Relaxed point defects in Ge3As2P (C2/m)

Each is one defect in a periodic cell, named by the atoms that it adds and removes. Nearby atoms may have rearranged, and its site needn't be the most stable one. Unless it was free, the lattice is the bulk crystal's, which may come from another functional.

One interstitial Ge atom (As16Ge25P8, charge -2), relaxed in r2SCAN+rVV10:
49
Lattice="-7.9041 5.5934 -0.5742 -2.8507 3.729 9.096 7.9041 9.3224 0.5742" pbc="T T T"
As -5.599 7.505 -0.015
Ge -7.067 5.594 0.405
As 2.273 5.623 0.594
As 2.349 9.334 0.642
As 2.344 13.01 0.598
Ge 0.697 3.758 0.93
Ge 0.724 7.508 0.926
Ge 0.761 11.172 0.965
P -1.694 5.678 1.712
Ge -4.922 7.592 2.332
P -3.428 9.373 2.612
Ge -3.641 5.621 2.791
P -3.486 13.049 2.762
Ge 2.995 5.617 2.938
Ge 3.032 12.936 2.937
As -0.571 7.472 3.037
Ge 3.047 9.351 3.02
As -0.596 3.781 3.055
As -0.451 11.157 3.136
As -0.383 14.939 3.121
P 4.527 11.172 3.371
Ge -7.081 7.535 3.494
Ge 0.75 5.61 4
Ge 0.84 13.018 4.032
Ge 0.845 9.28 4.088
Ge -3.738 9.325 4.961
Ge -3.729 13.042 5.091
Ge -3.61 5.59 5.202
Ge 4.245 11.191 5.7
P -7.279 7.382 5.788
Ge -5.932 9.318 6.038
As -2.489 11.15 6.023
As -2.376 3.692 6.135
As -2.429 7.506 6.064
As -2.433 14.87 6.076
Ge -5.861 5.556 6.213
P 0.561 5.576 6.3
P 0.602 9.35 6.42
P 0.634 13.03 6.37
Ge 1.956 7.435 6.744
Ge 2.022 11.163 6.786
Ge -3.765 7.495 8.173
Ge -3.771 11.136 8.163
Ge -3.716 14.857 8.218
As -5.386 9.324 8.464
As -5.301 13.019 8.53
As -5.226 5.553 8.581
Ge 4.25 13.016 8.843
As 2.671 11.169 9.143

One interstitial Ge atom (As16Ge25P8, charge -4), loosely relaxed in r2SCAN+rVV10:
49
Lattice="-7.9041 5.5934 -0.5742 -2.8507 3.729 9.096 7.9041 9.3224 0.5742" pbc="T T T"
As -5.37 7.459 -0.097
Ge -6.77 5.416 0.245
Ge -1.392 1.943 0.472
As 2.769 12.822 0.479
As 2.217 9.169 0.614
As 2.45 5.788 0.668
Ge 1.056 3.825 0.776
Ge 0.894 11.222 0.879
Ge 0.621 7.397 1.07
Ge -4.704 7.448 2.248
Ge -4.819 11.261 2.433
P -3.27 5.594 2.574
P -3.415 9.392 2.741
Ge 3.223 13.024 2.847
P -3.401 13.078 2.828
As -0.273 3.696 2.915
As -0.308 14.908 2.948
Ge 3.001 9.261 2.951
As -0.338 11.223 3.036
As -0.545 7.411 3.259
P 4.47 11.053 3.337
Ge -6.927 7.409 3.37
Ge 0.979 13.081 3.949
Ge 0.847 5.561 4.07
Ge 0.807 9.309 4.097
Ge -3.774 5.612 4.934
Ge -3.684 9.345 5.072
Ge -3.683 13.1 5.152
P -7.317 7.473 5.674
Ge 4.171 11.209 5.653
As -2.374 3.763 5.848
P -7.281 11.172 5.832
As -2.389 7.448 5.904
As -2.425 11.198 6.1
As -2.427 14.969 6.075
Ge -5.896 9.274 6.171
P 0.575 13.099 6.231
Ge -5.917 5.579 6.291
P 0.599 9.383 6.446
Ge 1.991 7.482 6.823
Ge 1.982 11.299 6.813
Ge -3.504 7.48 8.106
Ge -3.753 11.174 8.228
Ge -3.711 15.077 8.236
As -5.196 9.241 8.511
As -5.205 13.116 8.602
Ge 4.502 13.168 8.689
As 2.691 11.54 9.132
As 1.514 14.424 9.235

One interstitial Ge atom (As16Ge25P8, charge +1, atomic moments summing to 0.5 μB), loosely relaxed in r2SCAN+rVV10:
49
Lattice="-7.9041 5.5934 -0.5742 -2.8507 3.729 9.096 7.9041 9.3224 0.5742" pbc="T T T"
As -5.39 7.523 -0.068
Ge -6.865 5.588 0.204
As 2.481 12.947 0.524
As 2.368 5.656 0.569
As 2.298 9.311 0.648
Ge 0.869 3.74 0.853
Ge 0.735 7.462 0.945
Ge 0.78 11.205 0.932
Ge -4.753 7.482 2.293
Ge 5.63 9.257 2.258
Ge -4.879 11.16 2.348
P -3.396 5.595 2.667
P -3.41 9.373 2.746
Ge 3.131 13.049 2.874
As -0.428 3.702 2.985
Ge 2.736 9.318 3.045
As -0.122 14.917 2.983
As -0.567 7.412 3.07
As -0.546 11.278 3.052
Ge -6.961 7.546 3.402
P 4.249 7.544 3.443
P 4.333 11.008 3.385
Ge 0.791 5.583 4.001
Ge 0.921 12.961 4.017
Ge 0.547 9.328 4.077
Ge -3.642 5.591 5.001
Ge -3.701 9.343 5.075
Ge -3.74 13.068 5.195
P -7.289 7.429 5.716
Ge 4.232 11.145 5.713
As -2.346 3.702 5.921
As -2.397 7.462 5.967
Ge -5.845 5.593 6.099
As -2.456 11.184 6.085
As -2.382 14.878 6.064
Ge -5.917 9.308 6.152
P 0.555 5.569 6.337
P 0.615 13.078 6.329
P 0.497 9.347 6.422
Ge 1.975 11.183 6.71
Ge 1.913 7.461 6.775
Ge -3.629 7.456 8.12
Ge -3.747 11.178 8.212
Ge -3.679 14.895 8.182
As -5.149 5.581 8.437
As -5.252 9.273 8.509
As -5.285 13.073 8.553
Ge 4.353 13.042 8.664
As 2.731 11.227 9.055

One interstitial Ge atom (As16Ge25P8, charge +3, atomic moments summing to 0.6 μB), loosely relaxed in r2SCAN+rVV10:
49
Lattice="-7.9041 5.5934 -0.5742 -2.8507 3.729 9.096 7.9041 9.3224 0.5742" pbc="T T T"
As -5.311 7.46 -0.119
Ge -6.892 5.611 0.179
As 2.473 5.689 0.52
As 2.346 9.335 0.545
As 2.44 12.968 0.504
Ge 1.028 3.746 0.753
Ge 0.801 7.465 0.887
Ge 0.785 11.193 0.905
Ge -1.733 1.908 1.845
Ge -4.672 7.482 2.247
Ge -4.802 11.198 2.302
P -3.4 5.563 2.711
P -3.366 9.377 2.727
P -3.466 13.089 2.787
As -0.204 3.713 2.917
Ge 2.908 9.22 2.903
Ge 2.952 13.165 2.864
As -0.243 14.977 2.904
As -0.481 7.45 3.033
As -0.506 11.181 3.034
Ge -6.868 7.47 3.365
P 4.076 11.182 3.478
Ge 0.869 5.688 4.015
Ge 0.734 9.313 4.039
Ge 0.746 12.978 4.019
Ge -3.619 5.577 5.049
Ge -3.628 9.347 5.056
Ge -3.705 13.062 5.118
P -7.242 7.465 5.665
Ge 4.194 11.176 5.802
As -2.317 3.697 5.943
As -2.334 7.451 5.927
Ge -5.886 5.575 6.045
As -2.407 11.203 6.05
Ge -5.844 9.312 6.126
As -2.404 14.892 6.068
P 0.618 5.565 6.328
P 0.56 13.087 6.345
P 0.551 9.323 6.377
Ge 1.976 7.466 6.758
Ge 1.941 11.195 6.794
Ge -3.53 7.477 8.085
Ge -3.694 11.174 8.175
Ge -3.709 14.893 8.193
As -5.061 5.577 8.377
As -5.185 9.258 8.486
As -5.265 13.038 8.542
Ge 4.361 12.995 8.666
As 2.71 11.232 9.131

One interstitial As atom (As17Ge24P8, charge +1), loosely relaxed in r2SCAN+rVV10:
49
Lattice="-7.9041 5.5934 -0.5742 -2.8507 3.729 9.096 7.9041 9.3224 0.5742" pbc="T T T"
As -5.452 7.416 -0.006
Ge -7.099 5.624 0.347
As 2.454 5.635 0.57
As 2.381 9.339 0.558
As 2.349 13.056 0.594
Ge 0.948 3.728 0.857
Ge 0.835 7.459 0.907
Ge 0.802 11.197 0.928
As -1.921 2.636 1.677
Ge -4.761 7.417 2.347
Ge -4.796 11.174 2.351
P -3.389 5.523 2.673
P -3.402 9.305 2.737
P -3.395 13.039 2.767
Ge 3.015 9.223 2.905
Ge 2.883 13.161 2.962
As -0.523 14.991 3.035
As -0.175 3.695 3.107
As -0.437 7.458 3.057
As -0.471 11.179 3.063
P 4.142 11.238 3.441
Ge -6.958 7.348 3.463
Ge 0.815 9.331 4.027
Ge 0.685 13.082 4.03
Ge 0.901 5.684 4.056
Ge -3.612 5.568 5.02
Ge -3.631 9.309 5.069
Ge -3.667 13.033 5.103
P -7.269 7.442 5.765
P -7.27 11.161 5.797
Ge 4.241 11.161 5.77
As -2.324 3.688 5.993
Ge -5.884 5.56 6.018
As -2.327 7.424 5.961
As -2.38 11.164 6.045
As -2.377 14.866 6.066
Ge -5.843 9.289 6.155
P 0.602 9.301 6.36
P 0.58 13.04 6.364
Ge 2.019 7.438 6.759
Ge 1.981 11.171 6.768
Ge -3.581 7.431 8.105
Ge -3.657 11.149 8.178
Ge -3.672 14.875 8.198
As -5.137 5.539 8.34
As -5.176 9.258 8.51
As -5.225 13.015 8.537
Ge 4.31 12.99 8.7
As 2.704 11.181 9.11

One interstitial As atom (As17Ge24P8, charge +3), loosely relaxed in r2SCAN+rVV10:
49
Lattice="-7.9041 5.5934 -0.5742 -2.8507 3.729 9.096 7.9041 9.3224 0.5742" pbc="T T T"
As -5.395 7.545 -0.092
Ge -6.88 5.623 0.137
As 2.356 5.699 0.509
As 2.444 12.962 0.481
As 2.288 9.32 0.654
Ge 0.874 3.771 0.826
Ge 0.7 7.482 0.921
Ge 0.765 11.213 0.93
Ge -4.793 7.469 2.269
As 5.5 9.194 2.279
P -3.388 5.598 2.665
P -3.435 9.367 2.733
Ge 3.001 5.57 2.849
Ge 3.081 13.096 2.828
As -0.154 14.921 2.908
As -0.422 3.758 2.962
As -0.611 7.426 3.049
As -0.602 11.289 3.019
Ge 2.59 9.357 3.068
Ge -7.015 7.576 3.4
P 4.126 7.616 3.48
P 4.179 11.038 3.461
Ge 0.784 5.634 3.994
Ge 0.854 12.961 4.001
Ge 0.426 9.345 4.105
Ge -3.636 5.613 5.001
Ge -3.715 9.362 5.066
Ge -3.743 13.111 5.245
P -7.301 7.447 5.717
Ge 4.207 11.177 5.798
As -2.315 3.735 5.895
As -2.401 7.487 5.958
Ge -5.847 5.609 6.082
Ge -5.927 9.335 6.135
As -2.462 11.203 6.071
As -2.375 14.913 6.105
P 0.543 5.594 6.322
P 0.583 13.116 6.317
P 0.435 9.372 6.448
Ge 1.905 11.215 6.724
Ge 1.874 7.496 6.77
Ge -3.628 7.506 8.112
Ge -3.776 11.199 8.188
Ge -3.696 14.887 8.202
As -5.119 5.604 8.423
As -5.274 9.297 8.498
As -5.32 13.089 8.545
Ge 4.376 13.084 8.608
As 2.772 11.273 9.043

One interstitial As atom (As17Ge24P8, charge -1), loosely relaxed in r2SCAN+rVV10:
49
Lattice="-7.9041 5.5934 -0.5742 -2.8507 3.729 9.096 7.9041 9.3224 0.5742" pbc="T T T"
As -5.342 7.471 -0.024
As -1.342 1.929 0.177
Ge -6.744 5.451 0.31
As 2.701 12.853 0.539
As 2.204 9.164 0.627
As 2.465 5.761 0.684
Ge 1.065 3.823 0.872
Ge 0.868 11.192 0.861
Ge 0.642 7.383 1.066
Ge -4.794 7.473 2.351
Ge -4.831 11.244 2.452
P -3.44 5.587 2.806
P -3.432 9.36 2.779
P -3.416 13.069 2.832
Ge 3.129 12.996 2.915
As -0.363 14.919 2.908
As -0.344 3.767 2.954
Ge 3.015 9.279 2.961
As -0.42 11.18 2.978
As -0.527 7.437 3.237
Ge -7.043 7.458 3.343
P 4.465 11.104 3.359
Ge 0.851 13.038 3.862
Ge 0.84 5.588 4.08
Ge 0.807 9.331 4.057
Ge -3.66 9.352 5.105
Ge -3.71 5.598 5.152
Ge -3.652 13.081 5.156
P -7.331 7.5 5.664
Ge 4.278 11.178 5.679
P -7.264 11.192 5.841
As -2.278 3.742 5.893
As -2.341 7.473 5.957
Ge -6.02 5.56 6.121
As -2.415 11.187 6.132
P 0.563 13.042 6.146
As -2.356 14.92 6.066
Ge -5.886 9.294 6.163
P 0.639 9.386 6.408
Ge 2.04 11.285 6.73
Ge 2.025 7.494 6.795
Ge -3.405 7.619 8.154
Ge -3.745 11.194 8.248
Ge -3.689 15.071 8.194
As -5.213 9.253 8.516
As -5.209 13.143 8.572
Ge 4.634 13.032 8.712
As 1.585 14.351 9.015
As 2.688 11.568 9.065

One interstitial As atom (As17Ge24P8, charge -3), relaxed in r2SCAN+rVV10:
49
Lattice="-7.9041 5.5934 -0.5742 -2.8507 3.729 9.096 7.9041 9.3224 0.5742" pbc="T T T"
As -5.345 7.466 -0.098
Ge -6.759 5.449 0.249
As -1.363 1.969 0.283
As 2.666 12.825 0.509
As 2.465 5.763 0.663
As 2.137 9.176 0.668
Ge 1.064 3.804 0.82
Ge 0.814 11.208 0.894
Ge 0.624 7.353 1.058
Ge -4.664 7.428 2.252
Ge -4.802 11.247 2.432
P -3.229 5.559 2.54
P -3.386 9.384 2.739
Ge 3.232 13.013 2.848
P -3.419 13.085 2.836
As -0.261 14.893 2.94
As -0.245 3.687 2.968
Ge 2.972 9.264 2.984
As -0.358 11.246 3.078
As -0.525 7.415 3.252
P 4.457 11.046 3.328
Ge -6.883 7.386 3.385
Ge 1.005 13.075 3.96
Ge 0.869 5.564 4.067
Ge 0.791 9.327 4.12
Ge -3.824 5.615 4.898
Ge -3.66 9.342 5.069
Ge -3.675 13.108 5.164
P -7.307 7.463 5.677
Ge 4.17 11.211 5.661
As -2.386 3.789 5.833
P -7.264 11.165 5.825
As -2.385 7.42 5.87
Ge -5.879 9.264 6.144
As -2.429 11.199 6.114
As -2.413 14.975 6.074
P 0.55 13.115 6.224
Ge -5.923 5.563 6.323
P 0.595 9.379 6.464
Ge 1.999 7.484 6.816
Ge 1.969 11.322 6.808
Ge -3.435 7.559 8.079
Ge -3.76 11.178 8.23
Ge -3.754 15.128 8.217
As -5.201 9.229 8.495
As -5.206 13.126 8.59
Ge 4.545 13.117 8.678
As 2.589 11.691 9.15
As 1.52 14.301 9.294

One interstitial As atom (As17Ge24P8, charge +2, atomic moments summing to 0.5 μB), loosely relaxed in r2SCAN+rVV10:
49
Lattice="-7.9041 5.5934 -0.5742 -2.8507 3.729 9.096 7.9041 9.3224 0.5742" pbc="T T T"
As -5.413 7.558 -0.094
Ge -6.882 5.621 0.129
As 2.338 5.678 0.529
As 2.448 12.966 0.485
As 2.274 9.32 0.613
Ge 0.837 3.768 0.825
Ge 0.701 7.478 0.915
Ge 0.758 11.216 0.907
Ge -4.791 7.49 2.27
As 5.619 9.289 2.508
P -3.413 5.616 2.668
P -3.445 9.376 2.731
Ge 3.084 13.111 2.833
Ge 2.991 5.56 2.875
As -0.045 14.93 2.945
As -0.448 3.74 2.969
As -0.597 7.439 3.046
Ge 2.681 9.336 3.008
As -0.574 11.285 3.023
Ge -6.989 7.601 3.413
P 4.204 7.569 3.45
P 4.249 11.06 3.405
Ge 0.765 5.624 3.989
Ge 0.89 12.939 4.019
Ge 0.511 9.343 4.069
Ge -3.664 5.617 5.005
Ge -3.729 9.361 5.063
Ge -3.762 13.096 5.207
P -7.317 7.451 5.718
Ge 4.202 11.171 5.742
As -2.373 3.731 5.928
As -2.42 7.486 5.964
Ge -5.87 5.612 6.087
Ge -5.942 9.335 6.139
As -2.476 11.202 6.065
As -2.405 14.906 6.074
P 0.532 5.595 6.32
P 0.587 13.096 6.32
P 0.462 9.37 6.411
Ge 1.936 11.2 6.725
Ge 1.879 7.488 6.759
Ge -3.668 7.481 8.106
Ge -3.779 11.198 8.186
Ge -3.717 14.919 8.179
As -5.19 5.608 8.432
As -5.285 9.3 8.496
As -5.316 13.093 8.534
Ge 4.296 13.072 8.653
As 2.698 11.251 9.066

One interstitial As atom (As17Ge24P8, charge -2, atomic moments summing to 0.5 μB), loosely relaxed in r2SCAN+rVV10:
49
Lattice="-7.9041 5.5934 -0.5742 -2.8507 3.729 9.096 7.9041 9.3224 0.5742" pbc="T T T"
As -5.339 7.469 -0.051
As -1.345 1.942 0.208
Ge -6.743 5.449 0.294
As 2.691 12.849 0.533
As 2.179 9.177 0.638
As 2.479 5.776 0.674
Ge 1.084 3.825 0.853
Ge 0.846 11.204 0.872
Ge 0.641 7.378 1.062
Ge -4.743 7.461 2.319
Ge -4.809 11.248 2.442
P -3.364 5.576 2.71
P -3.409 9.371 2.763
P -3.412 13.076 2.829
Ge 3.169 12.999 2.9
As -0.331 14.907 2.918
As -0.304 3.738 2.952
Ge 3.005 9.275 2.965
As -0.405 11.199 3.012
As -0.519 7.427 3.245
P 4.469 11.082 3.346
Ge -6.986 7.432 3.358
Ge 0.899 13.044 3.898
Ge 0.861 5.576 4.077
Ge 0.806 9.329 4.085
Ge -3.73 5.599 5.066
Ge -3.67 9.346 5.089
Ge -3.669 13.09 5.154
P -7.334 7.486 5.672
Ge 4.231 11.189 5.667
P -7.268 11.174 5.838
As -2.307 3.747 5.871
As -2.351 7.461 5.929
As -2.426 11.189 6.12
As -2.386 14.94 6.069
Ge -5.999 5.555 6.174
Ge -5.89 9.276 6.168
P 0.532 13.066 6.174
P 0.617 9.384 6.434
Ge 2.008 7.486 6.81
Ge 2.001 11.305 6.756
Ge -3.406 7.602 8.133
Ge -3.753 11.185 8.242
Ge -3.723 15.097 8.204
As -5.208 9.238 8.522
As -5.209 13.132 8.587
Ge 4.61 13.056 8.702
As 2.641 11.631 9.091
As 1.566 14.329 9.094

One interstitial P atom (As16Ge24P9, charge +1), loosely relaxed in r2SCAN+rVV10:
49
Lattice="-7.9041 5.5934 -0.5742 -2.8507 3.729 9.096 7.9041 9.3224 0.5742" pbc="T T T"
As -5.592 7.471 0.03
Ge -7.124 5.598 0.362
As 2.383 5.548 0.599
As 2.381 9.338 0.595
As 2.361 13.061 0.569
Ge 0.749 3.748 0.949
Ge 0.863 7.441 0.884
Ge 0.797 11.193 0.92
P -1.943 6.348 1.752
Ge -5.039 7.566 2.398
Ge -4.834 11.151 2.377
P -3.451 9.274 2.725
P -3.47 13.03 2.77
P -3.717 5.682 2.852
Ge 3.019 12.973 2.913
Ge 3.023 9.29 2.952
As -0.558 3.765 3.078
As -0.282 7.38 3.114
As -0.475 11.21 3.067
As -0.496 14.898 3.07
P 4.452 11.144 3.35
Ge -7.233 7.467 3.476
Ge 0.807 13.064 4.031
Ge 0.879 5.471 4.079
Ge 0.8 9.4 4.077
Ge -3.7 9.295 5.073
Ge -3.701 13.035 5.104
Ge -3.681 5.582 5.199
Ge 4.196 11.161 5.686
P -7.37 7.429 5.806
As -2.417 11.149 6.018
As -2.412 3.677 6.066
As -2.388 7.439 6.053
Ge -5.958 9.286 6.094
As -2.428 14.884 6.058
Ge -5.95 5.573 6.193
P 0.565 5.576 6.379
P 0.569 9.304 6.399
P 0.575 13.029 6.359
Ge 1.989 7.429 6.762
Ge 1.98 11.163 6.769
Ge -3.677 7.413 8.174
Ge -3.674 11.166 8.16
Ge -3.703 14.876 8.194
As -5.227 9.288 8.443
As -5.248 5.569 8.539
As -5.249 13.01 8.545
Ge 4.206 13.009 8.779
As 2.645 11.156 9.123

One interstitial P atom (As16Ge24P9, charge +3), loosely relaxed in r2SCAN+rVV10:
49
Lattice="-7.9041 5.5934 -0.5742 -2.8507 3.729 9.096 7.9041 9.3224 0.5742" pbc="T T T"
As -5.381 7.49 -0.094
Ge -6.897 5.589 0.144
As 2.399 5.676 0.491
As 2.447 12.939 0.472
As 2.299 9.314 0.62
Ge 0.919 3.744 0.81
Ge 0.734 7.457 0.905
Ge 0.763 11.193 0.93
Ge -4.754 7.427 2.263
Ge -4.814 11.151 2.252
P 5.551 9.252 2.519
P -3.34 5.561 2.668
P -3.385 9.324 2.725
Ge 3.139 13.062 2.803
As -0.135 14.904 2.937
As -0.354 3.753 2.962
As -0.565 7.391 3.042
Ge 2.631 9.319 3.019
As -0.564 11.251 3.041
Ge -6.973 7.556 3.409
P 4.225 7.655 3.486
P 4.236 10.96 3.483
Ge 0.859 5.627 3.989
Ge 0.895 12.922 4.02
Ge 0.479 9.309 4.098
Ge -3.609 5.583 5.007
Ge -3.681 9.336 5.058
Ge -3.719 13.104 5.257
P -7.271 7.43 5.719
Ge 4.228 11.142 5.825
As -2.317 3.705 5.943
As -2.365 7.46 5.949
Ge -5.816 5.598 6.093
Ge -5.892 9.31 6.132
As -2.437 11.187 6.064
As -2.367 14.895 6.16
P 0.581 5.569 6.307
P 0.621 13.093 6.327
P 0.469 9.341 6.437
Ge 1.899 7.468 6.777
Ge 1.931 11.186 6.752
Ge -3.599 7.471 8.101
Ge -3.749 11.171 8.182
Ge -3.728 14.892 8.23
As -5.128 5.605 8.443
As -5.239 9.268 8.491
As -5.306 13.048 8.552
Ge 4.327 13.06 8.649
As 2.72 11.258 9.092

One interstitial P atom (As16Ge24P9, charge -1), loosely relaxed in r2SCAN+rVV10:
49
Lattice="-7.9041 5.5934 -0.5742 -2.8507 3.729 9.096 7.9041 9.3224 0.5742" pbc="T T T"
As -5.346 7.466 -0.014
P -1.315 1.931 0.059
Ge -6.772 5.467 0.32
As 2.231 9.174 0.621
As 2.668 12.877 0.552
As 2.474 5.733 0.674
Ge 1.048 3.803 0.876
Ge 0.867 11.185 0.865
Ge 0.678 7.381 1.048
Ge -4.803 7.472 2.36
Ge -4.828 11.233 2.445
P -3.457 5.584 2.816
P -3.428 9.352 2.775
P -3.416 13.064 2.827
Ge 3.114 12.998 2.926
As -0.38 14.922 2.915
As -0.361 3.756 2.953
Ge 3.025 9.284 2.96
As -0.417 11.176 2.988
As -0.506 7.436 3.215
Ge -7.053 7.456 3.351
P 4.471 11.114 3.35
Ge 0.838 13.045 3.875
Ge 0.841 5.577 4.068
Ge 0.82 9.328 4.058
Ge -3.659 9.346 5.102
Ge -3.73 5.596 5.16
Ge -3.649 13.079 5.152
P -7.336 7.502 5.674
Ge 4.274 11.184 5.676
P -7.259 11.189 5.833
As -2.287 3.751 5.9
As -2.347 7.464 5.952
Ge -6.039 5.556 6.136
As -2.411 11.182 6.123
As -2.36 14.925 6.065
Ge -5.882 9.291 6.166
P 0.544 13.04 6.162
P 0.648 9.385 6.41
Ge 2.039 11.295 6.741
Ge 2.031 7.489 6.795
Ge -3.41 7.581 8.151
Ge -3.728 11.185 8.245
Ge -3.693 15.081 8.197
As -5.199 9.239 8.518
As -5.199 13.133 8.57
Ge 4.621 13.071 8.718
As 2.68 11.602 9.082
As 1.653 14.396 9.06

One interstitial P atom (As16Ge24P9, charge -3), relaxed in r2SCAN+rVV10:
49
Lattice="-7.9041 5.5934 -0.5742 -2.8507 3.729 9.096 7.9041 9.3224 0.5742" pbc="T T T"
As -5.349 7.469 -0.089
P -1.326 1.951 0.175
Ge -6.775 5.467 0.253
As 2.645 12.85 0.515
As 2.463 5.741 0.655
As 2.165 9.186 0.659
Ge 1.04 3.792 0.821
Ge 0.821 11.204 0.894
Ge 0.65 7.363 1.047
Ge -4.676 7.43 2.261
Ge -4.807 11.237 2.428
P -3.237 5.568 2.545
P -3.392 9.376 2.749
P -3.425 13.08 2.833
Ge 3.226 13.021 2.852
As -0.271 14.896 2.941
As -0.264 3.681 2.965
Ge 2.982 9.272 2.982
As -0.354 11.248 3.081
As -0.512 7.422 3.239
P 4.471 11.057 3.298
Ge -6.896 7.387 3.389
Ge 1.001 13.083 3.97
Ge 0.861 5.555 4.06
Ge 0.803 9.33 4.118
Ge -3.839 5.616 4.902
Ge -3.666 9.337 5.078
Ge -3.677 13.103 5.161
Ge 4.167 11.211 5.644
P -7.313 7.46 5.683
As -2.394 3.792 5.831
P -7.269 11.166 5.822
As -2.393 7.413 5.876
As -2.432 11.195 6.115
As -2.418 14.975 6.067
Ge -5.887 9.262 6.15
P 0.548 13.113 6.237
Ge -5.928 5.563 6.34
P 0.6 9.378 6.463
Ge 2 7.481 6.816
Ge 1.977 11.324 6.815
Ge -3.459 7.518 8.084
Ge -3.754 11.16 8.236
Ge -3.752 15.127 8.216
As -5.209 9.211 8.505
As -5.199 13.114 8.588
Ge 4.544 13.142 8.678
As 2.596 11.707 9.161
As 1.604 14.34 9.357

One interstitial P atom (As16Ge24P9, charge +2, atomic moments summing to 0.5 μB), loosely relaxed in r2SCAN+rVV10:
49
Lattice="-7.9041 5.5934 -0.5742 -2.8507 3.729 9.096 7.9041 9.3224 0.5742" pbc="T T T"
As -5.4 7.512 -0.089
Ge -6.899 5.598 0.145
As 2.386 5.657 0.518
As 2.445 12.954 0.501
As 2.303 9.308 0.6
Ge 0.88 3.748 0.821
Ge 0.743 7.456 0.908
Ge 0.771 11.191 0.92
Ge -4.778 7.45 2.273
Ge -4.836 11.146 2.285
P 5.611 9.248 2.646
P -3.388 5.586 2.68
P -3.414 9.335 2.728
Ge 3.121 13.073 2.842
As -0.088 14.902 2.949
As -0.394 3.74 2.97
As -0.544 7.414 3.045
Ge 2.731 9.322 2.988
As -0.542 11.252 3.044
Ge -6.981 7.565 3.414
P 4.337 10.999 3.404
P 4.293 7.596 3.459
Ge 0.836 5.614 3.983
Ge 0.91 12.926 4.028
Ge 0.564 9.317 4.069
Ge -3.64 5.589 5.017
Ge -3.696 9.333 5.061
Ge -3.717 13.088 5.221
P -7.29 7.433 5.724
Ge 4.23 11.14 5.748
As -2.362 3.705 5.956
As -2.389 7.458 5.965
Ge -5.844 5.594 6.103
Ge -5.906 9.311 6.137
As -2.443 11.178 6.061
As -2.38 14.894 6.12
P 0.576 5.575 6.309
P 0.617 13.073 6.33
P 0.5 9.34 6.408
Ge 1.966 11.176 6.736
Ge 1.918 7.464 6.764
Ge -3.635 7.455 8.109
Ge -3.743 11.172 8.185
Ge -3.718 14.913 8.206
As -5.172 5.593 8.453
As -5.249 9.277 8.494
As -5.29 13.06 8.541
Ge 4.285 13.043 8.675
As 2.682 11.235 9.09

One interstitial P atom (As16Ge24P9, charge -2, atomic moments summing to 0.5 μB), loosely relaxed in r2SCAN+rVV10:
49
Lattice="-7.9041 5.5934 -0.5742 -2.8507 3.729 9.096 7.9041 9.3224 0.5742" pbc="T T T"
As -5.342 7.47 -0.039
P -1.306 1.93 0.086
Ge -6.761 5.467 0.301
As 2.67 12.874 0.544
As 2.203 9.187 0.626
As 2.475 5.754 0.668
Ge 1.062 3.809 0.859
Ge 0.851 11.202 0.872
Ge 0.664 7.385 1.049
Ge -4.755 7.463 2.331
Ge -4.814 11.239 2.439
P -3.376 5.582 2.72
P -3.414 9.365 2.77
P -3.417 13.07 2.825
Ge 3.159 13.005 2.907
As -0.341 14.909 2.921
As -0.32 3.732 2.957
Ge 3.014 9.28 2.959
As -0.402 11.198 3.013
As -0.505 7.434 3.23
P 4.477 11.094 3.323
Ge -6.999 7.431 3.37
Ge 0.89 13.049 3.909
Ge 0.855 5.572 4.073
Ge 0.819 9.332 4.082
Ge -3.75 5.597 5.072
Ge -3.675 9.342 5.095
Ge -3.671 13.088 5.151
P -7.341 7.484 5.685
Ge 4.234 11.191 5.652
P -7.271 11.174 5.838
As -2.309 3.753 5.865
As -2.36 7.453 5.93
As -2.431 11.186 6.121
As -2.386 14.941 6.06
Ge -6.018 5.546 6.197
Ge -5.894 9.272 6.176
P 0.523 13.055 6.188
P 0.623 9.383 6.432
Ge 2.009 7.484 6.809
Ge 2.01 11.305 6.76
Ge -3.418 7.563 8.135
Ge -3.75 11.174 8.246
Ge -3.719 15.096 8.2
As -5.209 9.22 8.531
As -5.208 13.126 8.586
Ge 4.614 13.089 8.698
As 2.658 11.645 9.096
As 1.643 14.375 9.152

Ge in place of one As atom (As15Ge25P8, charge +1), relaxed in r2SCAN+rVV10:
48
Lattice="-7.9041 5.5934 -0.5742 -2.8507 3.729 9.096 7.9041 9.3224 0.5742" pbc="T T T"
As -5.546 7.427 -0.044
Ge -7.129 5.578 0.311
As 2.411 5.586 0.537
As 2.41 9.319 0.54
As 2.379 13.052 0.541
Ge 0.841 3.732 0.875
Ge 0.85 7.461 0.884
Ge 0.842 11.186 0.886
Ge -4.94 7.42 2.324
Ge -4.821 11.193 2.317
P -3.546 5.596 2.761
P -3.532 9.292 2.776
P -3.419 13.08 2.776
Ge 3.072 9.322 2.893
Ge 2.998 13.035 2.909
As -0.412 3.817 3.031
As -0.418 7.493 3.028
As -0.43 11.178 3.036
Ge -0.505 14.956 3.036
P 4.437 11.194 3.326
Ge -7.179 7.518 3.452
Ge 0.855 5.658 3.999
Ge 0.851 9.338 3.99
Ge 0.751 13.091 4.007
Ge -3.719 5.583 5.086
Ge -3.699 9.297 5.101
Ge -3.675 13.035 5.096
Ge 4.208 11.167 5.648
P -7.313 7.471 5.772
As -2.421 3.707 5.982
As -2.423 7.423 6.024
As -2.408 11.149 6.019
As -2.403 14.893 6.008
Ge -5.934 5.582 6.17
Ge -5.908 9.325 6.191
P 0.621 5.597 6.317
P 0.614 9.311 6.316
P 0.596 13.021 6.339
Ge 1.998 11.175 6.741
Ge 2.009 7.46 6.751
Ge -3.681 7.428 8.174
Ge -3.661 11.16 8.177
Ge -3.654 14.892 8.169
As -5.234 5.563 8.515
As -5.226 9.312 8.542
As -5.216 13.038 8.525
Ge 4.249 13.029 8.707
As 2.695 11.171 9.08
